Relaxed surfaces of Zr4CdN6 (C2/m)

Miller indices refer to the conventional cell with roughly a = 5.5 Å, b = 10.2 Å, c = 5.5 Å, beta = 105.7°. A slab's termination, or an adsorbate's site, needn't be the most stable one. Unless it was free, the lattice is the bulk crystal's, which may come from another functional.

A (10-1) slab (5 Cd, 30 N and 20 Zr atoms), relaxed in PBEsol:
55
Lattice="6.5403 0 0 0 10.2088 0 0 0 23.669" pbc="T T F"
Cd 1.737 5.104 7.122
N 4.898 0 7.417
N 1.63 0 7.494
N 1.642 3.022 7.463
N 1.642 7.186 7.463
Zr 3.324 1.631 7.64
N 4.897 2.932 7.599
N 4.897 7.277 7.599
Zr 3.324 8.578 7.64
Zr 6.492 1.647 7.657
Zr 6.492 8.562 7.657
Zr 4.877 3.497 9.603
N 3.24 5.104 9.611
Zr 4.877 6.712 9.603
Cd 1.621 0 9.669
N 0.024 2.032 9.673
N 3.243 2.029 9.673
Zr 1.668 3.506 9.7
N 6.531 5.104 9.664
Zr 1.668 6.703 9.7
N 0.024 8.177 9.673
N 3.243 8.18 9.673
N 1.639 0 11.829
N 4.892 0 11.84
Zr 6.536 1.637 11.835
Zr 3.266 1.653 11.835
N 1.622 3.043 11.833
N 4.91 3.043 11.836
Cd 6.536 5.104 11.835
N 1.622 7.166 11.833
N 4.91 7.166 11.836
Zr 3.266 8.556 11.835
Zr 6.536 8.572 11.835
Cd 4.91 0 14
N 3.288 2.029 13.996
N 6.507 2.032 13.997
Zr 4.863 3.506 13.969
N 0.001 5.104 14.005
Zr 4.863 6.703 13.969
N 3.288 8.18 13.996
N 6.507 8.177 13.997
Zr 1.654 3.497 14.066
N 3.291 5.104 14.059
Zr 1.654 6.712 14.066
Zr 0.039 1.647 16.012
Zr 3.207 1.631 16.029
Zr 0.039 8.562 16.012
Zr 3.207 8.578 16.029
N 1.634 2.932 16.07
N 1.634 7.277 16.07
N 4.901 0 16.175
N 4.889 3.022 16.206
N 4.889 7.186 16.206
N 1.634 0 16.252
Cd 4.794 5.104 16.547

A (131) slab (5 Cd, 30 N and 20 Zr atoms), relaxed in PBEsol:
55
Lattice="7.4004 0 0 -2.5196 8.2715 0 0 0 24.9511" pbc="T T F"
N 3.721 7.913 7.382
N 4.969 3.769 7.513
Cd 1.12 0.333 7.551
Zr 2.905 3.164 7.806
Zr 1.73 7.282 7.808
Zr 5.926 1.837 7.874
N 0.716 2.387 7.926
Zr 4.691 5.91 7.871
N -0.584 6.677 7.906
N 3.852 1.171 8.007
N 2.604 5.307 8.006
N 2.868 3.133 9.84
N 1.611 7.262 9.856
Cd 5.405 3.906 10.035
N 4.701 5.949 10.044
Zr -0.497 6.662 10.048
Zr 3.757 1.14 10.149
N 5.966 1.817 10.05
Zr 0.791 2.453 10.085
Zr 2.466 5.264 10.146
N 1.749 0.528 10.404
N 0.437 4.642 10.384
N -0.599 6.595 12.233
N 0.647 2.443 12.262
Zr 5.997 1.827 12.442
Zr 4.757 5.966 12.433
Zr 1.566 0.469 12.519
N 3.803 1.141 12.489
Zr 0.327 4.607 12.509
N 2.521 5.294 12.462
Cd 1.902 7.353 12.476
N 5.677 3.992 12.689
N 4.403 8.111 12.718
N 4.574 5.907 14.547
N 5.886 1.793 14.567
Zr 3.858 1.171 14.805
Zr 2.567 5.294 14.802
N 1.623 0.486 14.907
Cd 0.918 2.529 14.916
Zr 5.532 3.982 14.866
N 0.357 4.618 14.901
Zr 4.3 8.045 14.903
N 3.456 3.302 15.111
N 2.193 7.444 15.095
N 3.72 1.128 16.945
N 2.472 5.263 16.944
N 5.608 4.048 17.025
N 4.388 8.03 17.045
Zr 1.633 0.525 17.08
Zr 3.419 3.271 17.146
Zr 0.398 4.597 17.077
Zr 2.074 7.425 17.143
N 1.355 2.666 17.438
Cd 5.203 6.102 17.4
N 0.082 6.793 17.569

A (11-1) slab (6 Cd, 36 N and 24 Zr atoms), relaxed in PBEsol:
66
Lattice="5.78 0 0 2.0745 12.5448 0 0 0 26.9433" pbc="T T F"
Cd 2.375 10.96 7.553
N 4.077 9.778 8.348
N 1.16 0.295 8.362
N 5.964 3.457 8.412
N 5.058 6.603 8.39
Zr 1.723 2.273 8.979
Zr 6.596 5.321 8.959
Zr 5.618 8.47 8.957
Zr 4.805 11.633 9.104
N 6.813 10.546 9.288
N 2.848 4.225 9.421
N 3.771 1.083 9.528
N 1.885 7.399 9.484
Zr 4.658 3.135 10.015
Zr 3.743 6.167 9.961
Zr 2.802 9.327 10.125
Zr 7.697 12.536 10.143
N 0.688 1.885 10.704
N 5.499 5.048 10.685
N 4.567 8.18 10.664
N 3.651 11.31 10.74
Cd 2.95 1.014 11.542
Cd 6.899 7.033 11.486
N 4.245 2.947 12.288
N 3.305 6.105 12.269
N 2.396 9.222 12.258
N 7.26 12.399 12.281
Zr 4.982 4.891 12.806
Zr 4.113 8.008 12.806
Zr 3.171 11.17 12.847
Zr 5.959 1.788 12.866
N 6.007 6.897 13.45
N 2.086 0.611 13.482
N 1.155 3.755 13.493
N 5.075 10.041 13.461
Zr 3.049 2.644 14.138
Zr 2.18 5.761 14.137
Zr 6.983 8.865 14.077
Zr 6.066 12.027 14.096
N 4.765 1.43 14.685
N 3.856 4.548 14.674
N 2.917 7.705 14.656
N 1.977 10.798 14.662
Cd 4.212 9.638 15.402
Cd 6.043 3.619 15.457
N 6.474 8.767 16.239
N 5.585 11.887 16.203
N 2.595 2.472 16.279
N 1.663 5.604 16.258
Zr 4.36 1.325 16.819
Zr 7.319 10.661 16.8
Zr 2.504 7.517 16.928
Zr 3.419 4.485 16.983
N 3.391 9.569 17.415
N 5.277 3.253 17.459
N 4.314 6.427 17.522
N 0.349 0.106 17.655
Zr 4.432 11.564 17.839
Zr 1.544 2.182 17.987
Zr 6.346 5.331 17.984
Zr 5.439 8.379 17.964
N 1.198 7.195 18.532
N 3.085 0.875 18.595
N 2.104 4.049 18.553
N 6.002 10.357 18.582
Cd 6.861 12.237 19.391

A (111) slab (4 Cd, 24 N and 16 Zr atoms), relaxed in PBEsol:
44
Lattice="5.78 0 0 -2.5436 8.0182 0 0 0 26.4624" pbc="T T F"
N 0.511 2.145 7.428
N 2.028 6.173 7.448
Zr 1.737 4.064 7.582
Zr 3.269 7.91 7.583
Cd 2.423 1.355 8.66
N 3.282 3.356 8.699
N -0.927 7.353 8.72
N 4.742 0.413 9.173
Zr -0.549 2.6 9.189
N 0.632 4.424 9.198
Zr 1.006 6.554 9.261
N 0.941 1.956 10.665
Zr 2.245 3.77 10.697
N 2.548 5.975 10.717
Zr -1.965 7.782 10.695
Cd -0.934 5.043 11.737
N -0.2 7.045 11.72
N 3.989 3.095 11.761
N 1.262 4.157 12.539
N 5.436 0.151 12.568
Zr 0.069 2.294 12.609
Zr 1.675 6.346 12.622
Zr -1.204 7.47 13.841
N 1.752 1.641 13.924
Zr 2.946 3.503 13.853
N 3.359 5.646 13.894
Cd 3.949 0.754 14.725
N 4.806 2.702 14.701
N 0.671 6.771 14.742
N -2.077 7.841 15.745
Zr 0.77 2.028 15.765
N 2.073 3.841 15.797
Zr 2.436 6.034 15.768
Zr -0.535 7.261 17.201
N 2.382 1.374 17.264
Zr 3.564 3.197 17.273
N 4.053 5.384 17.289
N 1.398 6.462 17.742
N -0.268 2.441 17.764
Cd 0.591 4.442 17.803
Zr 1.278 1.733 18.881
Zr 2.982 5.906 18.88
N 2.503 3.652 19.034
N -1.557 7.642 19.015
